Relaxed point defects in Ge2SnPbRb4 (I-4)

Each is one defect in a periodic cell, named by the atoms that it adds and removes. Nearby atoms may have rearranged, and its site needn't be the most stable one. Unless it was free, the lattice is the bulk crystal's, which may come from another functional.

One interstitial Sn atom (Ge16Pb8Rb32Sn9, charge +2), relaxed in r2SCAN+rVV10:
65
Lattice="-11.3693 0 0 0 -11.3693 0 0 0 18.5915" pbc="T T T"
Rb -10.117 -7.131 0.049
Rb -1.185 -4.175 0.019
Ge -0.674 -10.254 0.883
Ge -10.601 -1.039 0.87
Sn -6.295 -6.978 1.229
Sn -5.049 -4.284 1.27
Rb -8.957 -4.113 2.114
Rb -2.42 -7.211 2.164
Rb -8.865 -9.554 2.322
Rb -2.371 -1.761 2.306
Pb -5.607 -11.312 2.518
Ge -10.617 -6.725 3.836
Ge -0.701 -4.578 3.832
Pb -6.339 -2.39 3.888
Sn -4.918 -9.08 4.101
Rb -10.161 -1.475 4.527
Rb -1.15 -9.775 4.559
Rb -7.251 -6.439 4.861
Rb -4.044 -4.998 4.912
Pb -7.057 -10.757 5.398
Pb -4.229 -0.605 5.39
Ge -10.242 -4.883 5.594
Ge -0.987 -6.359 5.671
Rb -9.682 -8.289 7.079
Rb -1.593 -2.973 7.052
Rb -7.342 -3.029 7.214
Rb -3.904 -8.236 7.312
Sn -1.247 -10.618 8.228
Sn -10.026 -0.646 8.214
Ge -6.725 -6.325 8.475
Ge -4.552 -4.925 8.494
Rb -9.89 -4.443 9.243
Rb -1.387 -6.788 9.308
Rb -4.375 -1.435 9.443
Rb -6.903 -9.821 9.463
Sn -10.652 -10.023 10.346
Ge -4.966 -6.7 10.318
Ge -6.353 -4.53 10.289
Sn -0.618 -1.263 10.334
Rb -2.976 -9.708 11.597
Rb -8.306 -1.573 11.585
Rb -8.325 -7.247 11.711
Rb -2.981 -4.007 11.726
Pb -10.645 -4.281 12.83
Pb -0.653 -7.026 12.861
Ge -6.337 -10.219 13.029
Ge -4.943 -1.046 13.033
Rb -4.458 -7.12 13.925
Rb -6.834 -4.161 13.919
Rb -9.824 -10.146 14.019
Rb -1.453 -1.133 14.015
Ge -4.559 -10.631 14.836
Ge -6.745 -0.644 14.815
Pb -1.343 -4.933 15.035
Pb -9.956 -6.336 15.054
Rb -9.767 -2.638 16.139
Rb -1.514 -8.639 16.156
Rb -7.246 -8.683 16.388
Rb -4.049 -2.575 16.384
Ge -10.242 -10.625 17.659
Sn -4.35 -6.255 17.708
Sn -6.97 -4.962 17.701
Ge -1.036 -0.657 17.657
Rb -4.032 -9.98 18.261
Rb -7.241 -1.247 18.258

One interstitial Sn atom (Ge16Pb8Rb32Sn9, charge -2), relaxed in r2SCAN+rVV10:
65
Lattice="-11.3693 0 0 0 -11.3693 0 0 0 18.5915" pbc="T T T"
Rb -10.077 -7.174 0.085
Rb -1.095 -4.139 0.171
Sn -6.472 -7.553 0.533
Ge -0.653 -10.259 0.802
Ge -10.632 -1.07 0.84
Sn -4.723 -4.284 0.959
Rb -2.33 -7.254 2.006
Rb -8.704 -9.704 2.396
Rb -8.466 -4.301 2.432
Rb -2.65 -1.515 2.388
Sn -5.529 -6.387 2.932
Pb -5.036 -9.866 3.448
Pb -6.335 -1.443 3.584
Ge -0.671 -4.534 3.826
Ge -10.684 -6.735 3.875
Rb -1.285 -9.821 4.491
Rb -10.108 -1.518 4.464
Rb -4.088 -4.212 4.944
Rb -7.54 -6.997 5.443
Ge -1.207 -6.313 5.567
Pb -7.094 -10.619 5.66
Ge -10.336 -4.978 5.695
Pb -4.335 -0.558 5.786
Rb -4.182 -8.066 6.623
Rb -7.282 -3.024 6.894
Rb -10.032 -8.447 7.106
Rb -1.581 -2.957 7.077
Sn -1.34 -10.665 8.278
Sn -10.1 -0.725 8.266
Ge -4.641 -4.972 8.517
Ge -6.825 -6.31 8.647
Rb -1.565 -6.906 9.156
Rb -9.866 -4.459 9.243
Rb -6.887 -9.856 9.317
Rb -4.474 -1.481 9.423
Ge -4.963 -6.778 10.319
Sn -10.664 -10.095 10.379
Ge -6.314 -4.563 10.434
Sn -0.725 -1.292 10.386
Rb -3.027 -9.78 11.542
Rb -8.303 -1.651 11.55
Rb -8.355 -7.341 11.699
Rb -2.973 -4.054 11.716
Pb -0.692 -7.038 12.807
Pb -10.626 -4.308 12.863
Ge -6.336 -10.354 12.955
Ge -4.953 -1.178 13.031
Rb -4.444 -7.225 13.804
Rb -9.883 -10.25 14.008
Rb -6.835 -4.249 13.985
Rb -1.48 -1.234 14.075
Ge -4.565 -10.712 14.781
Ge -6.741 -0.73 14.816
Pb -9.992 -6.412 15.033
Pb -1.373 -5.019 15.073
Rb -7.301 -8.754 16.053
Rb -1.614 -8.714 16.186
Rb -9.676 -2.7 16.253
Rb -4.06 -2.697 16.354
Sn -4.349 -6.37 17.374
Ge -10.228 -10.684 17.601
Ge -1.064 -0.707 17.633
Sn -6.918 -4.972 17.67
Rb -4.176 -10.263 18.415
Rb -7.123 -1.177 18.56

One interstitial Sn atom (Ge16Pb8Rb32Sn9, charge -4), relaxed in r2SCAN+rVV10:
65
Lattice="-11.3693 0 0 0 -11.3693 0 0 0 18.5915" pbc="T T T"
Rb -1.079 -4.515 0.268
Ge -10.515 -1.552 0.695
Sn -6.45 -6.967 0.905
Sn -4.999 -4.43 0.891
Ge -0.428 -10.529 0.958
Sn -1.581 -7.994 1.046
Rb -8.675 -9.746 2.206
Rb -8.705 -4.163 2.17
Rb -2.665 -1.652 2.277
Rb -3.597 -6.773 3.251
Pb -5.042 -10.005 3.445
Ge -10.977 -6.576 3.632
Pb -6.502 -1.334 3.597
Ge -0.814 -4.361 3.96
Rb -1.266 -9.666 4.323
Rb -10.276 -1.38 4.406
Rb -7.379 -6.765 4.613
Rb -4.314 -4.058 5.007
Ge -10.284 -4.842 5.624
Pb -7.184 -10.528 5.689
Ge -1.109 -6.202 5.709
Pb -4.407 -0.526 5.799
Rb -4.075 -8.265 6.937
Rb -9.842 -8.24 6.932
Rb -7.418 -2.914 6.921
Rb -1.569 -2.86 7.125
Sn -1.272 -10.568 8.225
Sn -10.05 -0.623 8.222
Ge -6.764 -6.27 8.313
Ge -4.543 -4.902 8.423
Rb -9.904 -4.409 9.144
Rb -1.496 -6.826 9.23
Rb -6.925 -9.81 9.34
Rb -4.402 -1.443 9.442
Ge -6.412 -4.504 10.137
Ge -5.036 -6.694 10.193
Sn -10.597 -9.894 10.256
Sn -0.634 -1.163 10.402
Rb -8.338 -1.582 11.487
Rb -3.022 -9.759 11.568
Rb -8.331 -7.274 11.572
Rb -3.004 -4.084 11.704
Pb -10.734 -4.386 12.673
Pb -0.759 -7.242 12.828
Ge -6.29 -10.331 12.984
Ge -4.93 -1.177 12.997
Rb -6.937 -4.196 13.737
Rb -9.817 -10.261 13.965
Rb -4.431 -7.169 14.144
Rb -1.423 -1.252 14.078
Ge -6.763 -0.776 14.75
Ge -4.532 -10.79 14.812
Pb -9.899 -6.462 14.814
Pb -1.297 -5.114 15.026
Rb -9.767 -2.818 16.071
Rb -1.451 -8.894 16.193
Rb -7.119 -8.799 16.28
Rb -4.003 -2.88 16.274
Sn -7.032 -5.022 17.36
Ge -10.132 -10.945 17.655
Ge -1.011 -0.859 17.684
Sn -3.938 -6.718 17.935
Rb -9.852 -7.325 18.301
Rb -7.11 -1.437 18.356
Rb -4.079 -10.303 18.506

One interstitial Sn atom (Ge16Pb8Rb32Sn9, charge +1, atomic moments summing to 0.5 μB), relaxed in r2SCAN+rVV10:
65
Lattice="-11.3693 0 0 0 -11.3693 0 0 0 18.5915" pbc="T T T"
Rb -10.143 -7.085 0
Rb -1.246 -4.132 0.126
Ge -0.722 -10.235 0.853
Ge -10.664 -1.031 0.887
Sn -6.319 -6.985 1.146
Sn -5.028 -4.315 1.199
Rb -8.87 -4.131 2.129
Rb -2.44 -7.193 2.17
Rb -9.014 -9.479 2.308
Pb -5.912 -11.127 2.434
Rb -2.534 -1.626 2.362
Ge -10.619 -6.703 3.824
Ge -0.673 -4.542 3.851
Pb -6.261 -2.269 3.883
Sn -4.638 -9.254 4.137
Rb -10.064 -1.49 4.508
Rb -1.052 -9.798 4.602
Rb -7.183 -6.579 4.79
Rb -4.051 -4.969 4.894
Pb -7.042 -10.674 5.415
Ge -10.191 -4.893 5.594
Pb -4.27 -0.594 5.626
Ge -0.968 -6.332 5.68
Rb -1.575 -2.965 7.049
Rb -9.664 -8.281 7.081
Rb -7.288 -3.026 7.17
Rb -3.909 -8.273 7.329
Sn -10.028 -0.664 8.232
Sn -1.239 -10.621 8.26
Ge -6.709 -6.333 8.473
Ge -4.531 -4.945 8.502
Rb -9.857 -4.436 9.226
Rb -1.369 -6.798 9.284
Rb -6.89 -9.856 9.4
Rb -4.36 -1.46 9.475
Ge -4.958 -6.713 10.327
Ge -6.341 -4.538 10.284
Sn -10.624 -10.028 10.358
Sn -0.619 -1.261 10.362
Rb -2.976 -9.703 11.597
Rb -8.303 -1.573 11.584
Rb -8.307 -7.265 11.698
Rb -2.967 -4.023 11.733
Pb -10.64 -4.279 12.824
Pb -0.663 -7.018 12.854
Ge -6.333 -10.224 13.008
Ge -4.945 -1.055 13.027
Rb -4.477 -7.115 13.938
Rb -6.839 -4.147 13.904
Rb -9.819 -10.143 14.028
Rb -1.462 -1.136 14.039
Ge -4.553 -10.628 14.814
Ge -6.739 -0.635 14.813
Pb -9.934 -6.354 15.019
Pb -1.318 -4.942 15.064
Rb -1.544 -8.644 16.156
Rb -9.795 -2.658 16.169
Rb -7.251 -8.722 16.423
Rb -4.068 -2.598 16.385
Ge -10.285 -10.648 17.647
Sn -6.953 -4.974 17.618
Sn -4.339 -6.301 17.656
Ge -1.095 -0.663 17.666
Rb -4.078 -9.999 18.274
Rb -7.289 -1.312 18.257

One interstitial Sn atom (Ge16Pb8Rb32Sn9, charge -1, atomic moments summing to 0.5 μB), relaxed in r2SCAN+rVV10:
65
Lattice="-11.3693 0 0 0 -11.3693 0 0 0 18.5915" pbc="T T T"
Rb -10.136 -7.199 0.075
Rb -1.149 -4.158 0.165
Sn -6.577 -7.573 0.549
Ge -0.655 -10.292 0.833
Sn -4.787 -4.123 0.886
Ge -10.631 -1.105 0.852
Rb -2.337 -7.329 2.141
Rb -8.564 -4.202 2.337
Rb -8.764 -9.748 2.421
Rb -2.615 -1.522 2.41
Sn -5.532 -6.202 2.764
Pb -5.071 -9.917 3.473
Pb -6.323 -1.417 3.565
Ge -0.659 -4.551 3.814
Ge -10.642 -6.74 3.856
Rb -10.122 -1.508 4.502
Rb -1.237 -9.859 4.566
Rb -4.041 -4.223 4.986
Rb -7.447 -6.995 5.344
Ge -1.129 -6.324 5.592
Pb -7.101 -10.65 5.702
Ge -10.294 -4.967 5.666
Pb -4.326 -0.567 5.79
Rb -4.14 -8.129 6.692
Rb -7.287 -3.024 6.902
Rb -9.942 -8.409 7.141
Rb -1.557 -2.958 7.105
Sn -1.32 -10.652 8.287
Sn -10.094 -0.722 8.273
Ge -4.642 -4.988 8.485
Ge -6.826 -6.34 8.604
Rb -1.558 -6.904 9.173
Rb -9.875 -4.462 9.239
Rb -6.877 -9.867 9.349
Rb -4.465 -1.479 9.428
Ge -4.98 -6.767 10.314
Sn -10.654 -10.09 10.383
Ge -6.345 -4.558 10.366
Sn -0.719 -1.284 10.394
Rb -8.317 -1.634 11.549
Rb -3.023 -9.768 11.556
Rb -8.348 -7.34 11.699
Rb -2.986 -4.058 11.698
Pb -0.691 -7.048 12.807
Pb -10.648 -4.311 12.856
Ge -6.333 -10.345 12.961
Ge -4.949 -1.164 13.031
Rb -4.457 -7.195 13.868
Rb -6.869 -4.222 13.899
Rb -9.89 -10.261 14.004
Rb -1.474 -1.225 14.073
Ge -4.566 -10.707 14.793
Ge -6.742 -0.725 14.814
Pb -9.991 -6.419 15.025
Pb -1.354 -5.009 15.065
Rb -7.327 -8.772 16.047
Rb -1.607 -8.726 16.192
Rb -9.678 -2.716 16.255
Rb -4.057 -2.692 16.293
Sn -4.345 -6.412 17.533
Ge -10.246 -10.707 17.617
Sn -6.902 -5.023 17.572
Ge -1.071 -0.731 17.655
Rb -4.158 -10.281 18.426
Rb -7.13 -1.107 18.52

One interstitial Ge atom (Ge17Pb8Rb32Sn8, charge +2), relaxed in r2SCAN+rVV10:
65
Lattice="-11.3693 0 0 0 -11.3693 0 0 0 18.5915" pbc="T T T"
Rb -10.198 -7.245 0.116
Rb -1.233 -4.184 0.137
Ge -6.537 -7.758 0.293
Ge -0.715 -10.298 0.828
Sn -4.99 -3.589 0.815
Ge -10.669 -1.094 0.826
Sn -5.844 -5.971 2.048
Rb -2.456 -7.484 2.34
Rb -8.96 -3.956 2.335
Rb -8.772 -9.788 2.355
Rb -2.449 -1.545 2.46
Pb -6.317 -1.477 3.315
Pb -5.04 -10.006 3.438
Ge -10.658 -6.8 3.784
Ge -0.749 -4.65 3.775
Rb -1.156 -9.93 4.624
Rb -10.201 -1.504 4.613
Rb -4.143 -4.53 4.919
Rb -7.334 -7.054 5.047
Pb -7.067 -10.831 5.632
Ge -1.099 -6.429 5.586
Ge -10.317 -5.01 5.583
Pb -4.305 -0.759 5.599
Rb -4.085 -8.394 6.889
Rb -7.316 -3.107 6.878
Rb -9.863 -8.406 7.127
Rb -1.612 -3.064 7.089
Sn -1.345 -10.712 8.238
Sn -10.112 -0.748 8.238
Ge -6.817 -6.435 8.428
Ge -4.632 -5.057 8.412
Rb -1.536 -6.925 9.198
Rb -9.911 -4.5 9.183
Rb -4.503 -1.525 9.328
Rb -6.95 -9.941 9.351
Ge -5.029 -6.831 10.228
Ge -6.419 -4.636 10.208
Sn -10.718 -10.109 10.327
Sn -0.734 -1.335 10.345
Rb -3.065 -9.811 11.5
Rb -8.377 -1.663 11.475
Rb -8.401 -7.353 11.623
Rb -3.072 -4.084 11.632
Pb -0.721 -7.102 12.835
Pb -10.771 -4.347 12.827
Ge -6.414 -10.355 12.928
Ge -5.007 -1.146 12.96
Rb -4.508 -7.234 13.798
Rb -6.967 -4.238 13.788
Rb -9.985 -10.312 13.903
Rb -1.518 -1.196 13.969
Ge -6.824 -0.772 14.735
Ge -4.663 -10.719 14.776
Pb -10.067 -6.432 15.066
Pb -1.427 -5.016 15.066
Rb -7.503 -8.877 15.948
Rb -4.04 -2.606 16.103
Rb -1.683 -8.755 16.182
Rb -9.808 -2.719 16.191
Ge -10.35 -10.695 17.573
Ge -1.137 -0.75 17.653
Sn -4.381 -6.334 17.917
Sn -7.069 -5.113 17.872
Rb -7.298 -0.912 18.283
Rb -4.17 -10.421 18.41

One interstitial Ge atom (Ge17Pb8Rb32Sn8, charge -2), relaxed in r2SCAN+rVV10:
65
Lattice="-11.3693 0 0 0 -11.3693 0 0 0 18.5915" pbc="T T T"
Rb -1.21 -4.185 0.141
Rb -10.149 -7.189 0.153
Ge -0.693 -10.267 0.837
Sn -6.504 -7.286 0.819
Sn -4.859 -4.084 0.824
Ge -10.68 -1.097 0.851
Rb -8.697 -4.151 2.239
Rb -2.694 -7.189 2.27
Rb -8.717 -9.806 2.389
Rb -2.64 -1.564 2.386
Ge -5.713 -5.68 2.83
Pb -5.054 -9.924 3.521
Pb -6.306 -1.458 3.522
Ge -10.684 -6.785 3.84
Ge -0.667 -4.584 3.839
Rb -1.245 -9.837 4.486
Rb -10.119 -1.529 4.504
Rb -7.339 -7.079 5.088
Rb -4.023 -4.3 5.069
Ge -1.115 -6.349 5.63
Ge -10.246 -5.02 5.632
Pb -7.073 -10.725 5.735
Pb -4.295 -0.648 5.746
Rb -4.114 -8.225 6.762
Rb -7.25 -3.151 6.763
Rb -9.84 -8.398 7.085
Rb -1.52 -2.977 7.087
Sn -1.29 -10.644 8.262
Sn -10.069 -0.729 8.275
Ge -6.782 -6.359 8.517
Ge -4.593 -5.013 8.5
Rb -1.518 -6.917 9.194
Rb -9.835 -4.453 9.2
Rb -6.884 -9.876 9.371
Rb -4.481 -1.498 9.38
Ge -4.991 -6.8 10.298
Ge -6.353 -4.591 10.325
Sn -10.646 -10.087 10.382
Sn -0.726 -1.276 10.381
Rb -3.034 -9.757 11.554
Rb -8.334 -1.613 11.556
Rb -8.361 -7.315 11.692
Rb -2.995 -4.059 11.689
Pb -0.71 -7.06 12.833
Pb -10.663 -4.319 12.832
Ge -6.371 -10.266 13.004
Ge -4.99 -1.098 13.012
Rb -4.507 -7.166 13.866
Rb -6.881 -4.189 13.862
Rb -9.878 -10.178 14.059
Rb -1.487 -1.199 14.056
Ge -4.592 -10.672 14.809
Ge -6.775 -0.685 14.811
Pb -1.404 -5.011 15.048
Pb -9.995 -6.366 15.057
Rb -1.642 -8.691 16.235
Rb -9.726 -2.693 16.237
Rb -7.281 -8.687 16.262
Rb -4.085 -2.674 16.266
Sn -4.37 -6.386 17.496
Sn -6.963 -4.985 17.479
Ge -10.261 -10.681 17.641
Ge -1.101 -0.694 17.642
Rb -4.217 -10.201 18.475
Rb -7.145 -1.166 18.473

One interstitial Ge atom (Ge17Pb8Rb32Sn8, charge -4), relaxed in r2SCAN+rVV10:
65
Lattice="-11.3693 0 0 0 -11.3693 0 0 0 18.5915" pbc="T T T"
Ge -1.765 -7.703 0.112
Rb -1.06 -4.375 0.289
Ge -0.716 -10.068 0.757
Sn -6.44 -6.951 0.904
Sn -5.036 -4.381 0.935
Ge -10.619 -1.293 0.926
Rb -8.748 -9.757 2.278
Rb -8.721 -4.123 2.25
Rb -2.653 -1.624 2.261
Rb -3.154 -6.94 2.844
Pb -5.059 -10.015 3.493
Pb -6.428 -1.417 3.589
Ge -10.779 -6.657 3.826
Ge -0.715 -4.473 3.987
Rb -1.22 -9.746 4.259
Rb -10.181 -1.485 4.531
Rb -7.236 -6.826 4.616
Rb -4.238 -4.28 4.85
Pb -7.101 -10.614 5.741
Ge -1.112 -6.3 5.738
Ge -10.252 -4.965 5.722
Pb -4.326 -0.634 5.764
Rb -4.067 -8.333 6.893
Rb -7.345 -2.997 6.938
Rb -9.766 -8.33 6.992
Rb -1.593 -2.952 7.11
Sn -1.249 -10.608 8.202
Sn -10.056 -0.719 8.264
Ge -6.76 -6.34 8.37
Ge -4.562 -4.976 8.406
Rb -1.498 -6.893 9.193
Rb -9.88 -4.458 9.215
Rb -6.905 -9.856 9.378
Rb -4.428 -1.482 9.421
Ge -4.997 -6.751 10.212
Ge -6.376 -4.559 10.185
Sn -10.62 -10.019 10.323
Sn -0.701 -1.219 10.379
Rb -8.35 -1.629 11.544
Rb -3.001 -9.743 11.565
Rb -8.33 -7.293 11.623
Rb -2.991 -4.101 11.707
Pb -0.67 -7.107 12.758
Pb -10.689 -4.308 12.766
Ge -6.32 -10.309 12.961
Ge -4.967 -1.158 12.972
Rb -6.919 -4.179 13.847
Rb -9.785 -10.214 14.041
Rb -4.476 -7.163 14.028
Rb -1.472 -1.321 14.091
Ge -4.554 -10.76 14.776
Ge -6.764 -0.723 14.764
Pb -9.87 -6.417 14.894
Pb -1.319 -5.164 15.098
Rb -1.464 -9.07 15.84
Rb -9.847 -2.714 16.219
Rb -7.166 -8.711 16.314
Rb -4.058 -2.819 16.355
Sn -7.218 -4.91 17.508
Sn -4.047 -6.572 17.708
Ge -10.215 -10.794 17.757
Ge -1.054 -0.744 17.768
Rb -7.202 -1.33 18.448
Rb -4.144 -10.199 18.465
Rb -9.959 -7.243 18.509

One interstitial Ge atom (Ge17Pb8Rb32Sn8, charge +1, atomic moments summing to 0.5 μB), relaxed in r2SCAN+rVV10:
65
Lattice="-11.3693 0 0 0 -11.3693 0 0 0 18.5915" pbc="T T T"
Rb -10.271 -7.221 0.061
Rb -1.291 -4.165 0.148
Ge -6.825 -7.582 0.245
Ge -0.695 -10.305 0.831
Sn -5.01 -3.776 0.844
Ge -10.686 -1.123 0.815
Sn -5.614 -6.256 2.117
Rb -8.734 -9.748 2.334
Rb -2.291 -7.507 2.336
Rb -8.792 -4.089 2.274
Rb -2.549 -1.515 2.426
Pb -6.34 -1.415 3.403
Pb -5.013 -9.965 3.495
Ge -10.598 -6.795 3.811
Ge -0.676 -4.632 3.765
Rb -10.147 -1.529 4.512
Rb -1.135 -9.954 4.648
Rb -4.107 -4.47 4.838
Rb -7.284 -6.985 5.093
Ge -1.058 -6.397 5.587
Ge -10.264 -4.989 5.587
Pb -7.09 -10.746 5.661
Pb -4.326 -0.707 5.679
Rb -4.092 -8.351 6.87
Rb -7.308 -3.06 6.887
Rb -9.845 -8.415 7.116
Rb -1.614 -3.055 7.057
Sn -10.152 -0.751 8.213
Sn -1.375 -10.7 8.261
Ge -4.659 -5.07 8.392
Ge -6.844 -6.439 8.474
Rb -1.548 -6.94 9.185
Rb -9.919 -4.507 9.172
Rb -6.942 -9.947 9.343
Rb -4.496 -1.542 9.363
Ge -6.417 -4.619 10.217
Sn -10.715 -10.119 10.323
Ge -5.035 -6.817 10.251
Sn -0.751 -1.334 10.351
Rb -3.091 -9.798 11.519
Rb -8.394 -1.66 11.469
Rb -8.409 -7.37 11.633
Rb -3.068 -4.107 11.635
Pb -0.75 -7.103 12.829
Pb -10.771 -4.35 12.813
Ge -6.422 -10.359 12.926
Ge -5.023 -1.161 12.974
Rb -6.973 -4.232 13.76
Rb -10.012 -10.318 13.901
Rb -4.538 -7.213 13.895
Rb -1.556 -1.223 13.991
Ge -6.848 -0.773 14.734
Ge -4.681 -10.731 14.785
Pb -10.063 -6.429 15.03
Pb -1.426 -5.014 15.056
Rb -7.519 -8.887 15.945
Rb -1.684 -8.766 16.176
Rb -9.806 -2.714 16.181
Rb -4.093 -2.623 16.174
Ge -10.341 -10.72 17.571
Sn -6.982 -5.072 17.618
Ge -1.16 -0.736 17.649
Sn -4.409 -6.449 17.899
Rb -7.264 -0.982 18.335
Rb -4.229 -10.26 18.46

One interstitial Ge atom (Ge17Pb8Rb32Sn8, charge -1, atomic moments summing to 0.5 μB), relaxed in r2SCAN+rVV10:
65
Lattice="-11.3693 0 0 0 -11.3693 0 0 0 18.5915" pbc="T T T"
Rb -10.172 -7.198 0.146
Rb -1.19 -4.174 0.135
Ge -0.693 -10.269 0.845
Sn -6.528 -7.353 0.803
Sn -4.835 -4.015 0.799
Ge -10.679 -1.096 0.856
Rb -2.675 -7.232 2.282
Rb -8.708 -4.121 2.271
Rb -8.754 -9.823 2.405
Rb -2.603 -1.552 2.403
Ge -5.701 -5.673 2.712
Pb -5.064 -9.948 3.52
Pb -6.293 -1.425 3.515
Ge -10.683 -6.784 3.819
Ge -0.674 -4.584 3.814
Rb -1.226 -9.851 4.51
Rb -10.139 -1.515 4.528
Rb -7.334 -7.074 5.065
Rb -4.029 -4.304 5.061
Ge -1.106 -6.351 5.616
Ge -10.259 -5.015 5.617
Pb -7.078 -10.739 5.745
Pb -4.288 -0.634 5.755
Rb -4.1 -8.246 6.804
Rb -7.261 -3.129 6.805
Rb -9.844 -8.394 7.101
Rb -1.521 -2.977 7.101
Sn -1.29 -10.646 8.261
Sn -10.072 -0.728 8.273
Ge -6.778 -6.368 8.502
Ge -4.592 -5.01 8.493
Rb -1.513 -6.91 9.2
Rb -9.845 -4.461 9.204
Rb -6.89 -9.881 9.382
Rb -4.477 -1.494 9.39
Ge -4.993 -6.795 10.292
Ge -6.364 -4.59 10.304
Sn -10.648 -10.088 10.378
Sn -0.723 -1.28 10.377
Rb -3.033 -9.759 11.554
Rb -8.335 -1.611 11.556
Rb -8.356 -7.321 11.691
Rb -3.002 -4.054 11.689
Pb -0.702 -7.059 12.836
Pb -10.664 -4.32 12.836
Ge -6.371 -10.271 13.007
Ge -4.989 -1.097 13.015
Rb -4.49 -7.172 13.871
Rb -6.887 -4.189 13.87
Rb -9.883 -10.19 14.049
Rb -1.481 -1.184 14.045
Ge -4.593 -10.675 14.815
Ge -6.775 -0.685 14.816
Pb -1.376 -4.987 15.047
Pb -10.001 -6.385 15.057
Rb -7.298 -8.715 16.239
Rb -1.641 -8.69 16.23
Rb -9.727 -2.686 16.232
Rb -4.067 -2.649 16.239
Sn -4.396 -6.376 17.539
Sn -6.962 -4.996 17.533
Ge -10.266 -10.681 17.645
Ge -1.098 -0.694 17.647
Rb -4.203 -10.235 18.471
Rb -7.161 -1.134 18.464

One interstitial Ge atom (Ge17Pb8Rb32Sn8, charge -3, atomic moments summing to 0.5 μB), relaxed in r2SCAN+rVV10:
65
Lattice="-11.3693 0 0 0 -11.3693 0 0 0 18.5915" pbc="T T T"
Ge -1.753 -7.717 0.12
Rb -1.091 -4.391 0.28
Ge -0.693 -10.087 0.757
Sn -6.44 -6.957 0.921
Sn -5.026 -4.413 0.934
Ge -10.653 -1.272 0.915
Rb -8.724 -4.114 2.25
Rb -8.734 -9.757 2.277
Rb -2.666 -1.621 2.28
Rb -3.148 -6.933 2.858
Pb -5.047 -10.003 3.501
Pb -6.429 -1.388 3.588
Ge -10.768 -6.649 3.829
Ge -0.714 -4.464 3.983
Rb -1.224 -9.735 4.279
Rb -10.188 -1.468 4.538
Rb -7.239 -6.82 4.63
Rb -4.247 -4.279 4.856
Pb -7.091 -10.604 5.745
Ge -1.098 -6.29 5.739
Ge -10.247 -4.949 5.716
Pb -4.33 -0.632 5.768
Rb -4.067 -8.324 6.897
Rb -7.341 -2.985 6.94
Rb -9.769 -8.319 7.006
Rb -1.594 -2.951 7.112
Sn -1.247 -10.607 8.202
Sn -10.06 -0.718 8.26
Ge -6.756 -6.337 8.366
Ge -4.567 -4.973 8.41
Rb -1.507 -6.901 9.179
Rb -9.878 -4.455 9.216
Rb -6.899 -9.859 9.379
Rb -4.431 -1.472 9.424
Ge -4.997 -6.755 10.21
Ge -6.38 -4.564 10.188
Sn -10.625 -10.035 10.333
Sn -0.708 -1.224 10.368
Rb -8.332 -1.627 11.543
Rb -3.004 -9.75 11.568
Rb -8.319 -7.299 11.623
Rb -2.993 -4.1 11.693
Pb -0.654 -7.092 12.715
Pb -10.684 -4.301 12.779
Ge -6.311 -10.315 12.97
Ge -4.952 -1.163 12.997
Rb -6.908 -4.188 13.85
Rb -9.779 -10.233 14.033
Rb -4.481 -7.171 14.009
Rb -1.475 -1.326 14.088
Ge -4.551 -10.755 14.793
Ge -6.755 -0.722 14.781
Pb -9.896 -6.433 14.889
Pb -1.317 -5.169 15.073
Rb -1.448 -9.065 15.818
Rb -9.842 -2.726 16.218
Rb -7.18 -8.706 16.317
Rb -4.054 -2.824 16.358
Sn -7.202 -4.915 17.506
Ge -10.23 -10.799 17.718
Sn -4.091 -6.614 17.705
Ge -1.061 -0.757 17.743
Rb -7.215 -1.328 18.443
Rb -4.161 -10.189 18.46
Rb -9.948 -7.226 18.534

Rb in place of one Pb atom (Ge16Pb7Rb33Sn8, charge +1, atomic moments summing to 0.8 μB), loosely relaxed in r2SCAN+rVV10:
64
Lattice="-11.3693 0 0 0 -11.3693 0 0 0 18.5915" pbc="T T T"
Rb -1.212 -4.204 0.112
Rb -10.107 -7.167 0.152
Ge -0.679 -10.25 0.929
Ge -10.683 -1.082 0.932
Sn -6.366 -6.961 1.081
Sn -4.943 -4.388 1.073
Rb -2.655 -7.286 2.256
Rb -8.697 -4.065 2.254
Rb -8.686 -9.751 2.36
Rb -2.654 -1.614 2.363
Pb -4.973 -9.986 3.538
Pb -6.36 -1.357 3.509
Ge -10.708 -6.823 3.741
Ge -0.711 -4.619 3.733
Rb -10.173 -1.495 4.532
Rb -1.198 -9.889 4.553
Rb -7.198 -6.88 4.731
Rb -4.201 -4.511 4.73
Ge -10.233 -4.994 5.455
Ge -1.056 -6.36 5.609
Pb -7.06 -10.655 5.716
Pb -4.316 -0.701 5.75
Rb -4.086 -8.33 6.89
Rb -7.269 -2.984 6.867
Rb -9.8 -8.412 7.037
Rb -1.631 -3.045 7
Sn -1.297 -10.753 8.313
Sn -10.081 -0.792 8.26
Ge -6.856 -6.405 8.401
Ge -4.716 -4.979 8.45
Rb -9.928 -4.615 8.814
Rb -1.61 -6.998 9.214
Rb -6.88 -9.862 9.32
Rb -4.428 -1.51 9.382
Ge -5.092 -6.788 10.235
Ge -6.551 -4.634 10.251
Sn -10.646 -10.182 10.402
Sn -0.702 -1.395 10.389
Rb -8.026 -1.417 11.331
Rb -3.06 -9.807 11.543
Rb -8.323 -7.493 11.705
Rb -3.193 -4.077 11.682
Rb -10.376 -3.843 12.358
Pb -0.711 -7.064 12.853
Ge -6.369 -10.278 13.055
Ge -4.977 -1.105 13.077
Rb -4.418 -7.284 13.873
Rb -6.623 -4.275 13.995
Rb -9.894 -10.148 14.105
Rb -1.596 -0.979 14.142
Ge -6.898 -0.764 14.758
Ge -4.712 -10.743 14.946
Pb -10.04 -6.371 15.036
Pb -1.389 -4.899 14.976
Rb -1.598 -8.644 16.294
Rb -7.31 -8.673 16.371
Rb -9.755 -2.659 16.37
Rb -4.045 -2.626 16.427
Sn -4.389 -6.362 17.514
Sn -6.976 -4.939 17.599
Ge -10.271 -10.669 17.71
Ge -1.098 -0.663 17.718
Rb -4.177 -10.105 18.516
Rb -7.134 -1.165 18.458
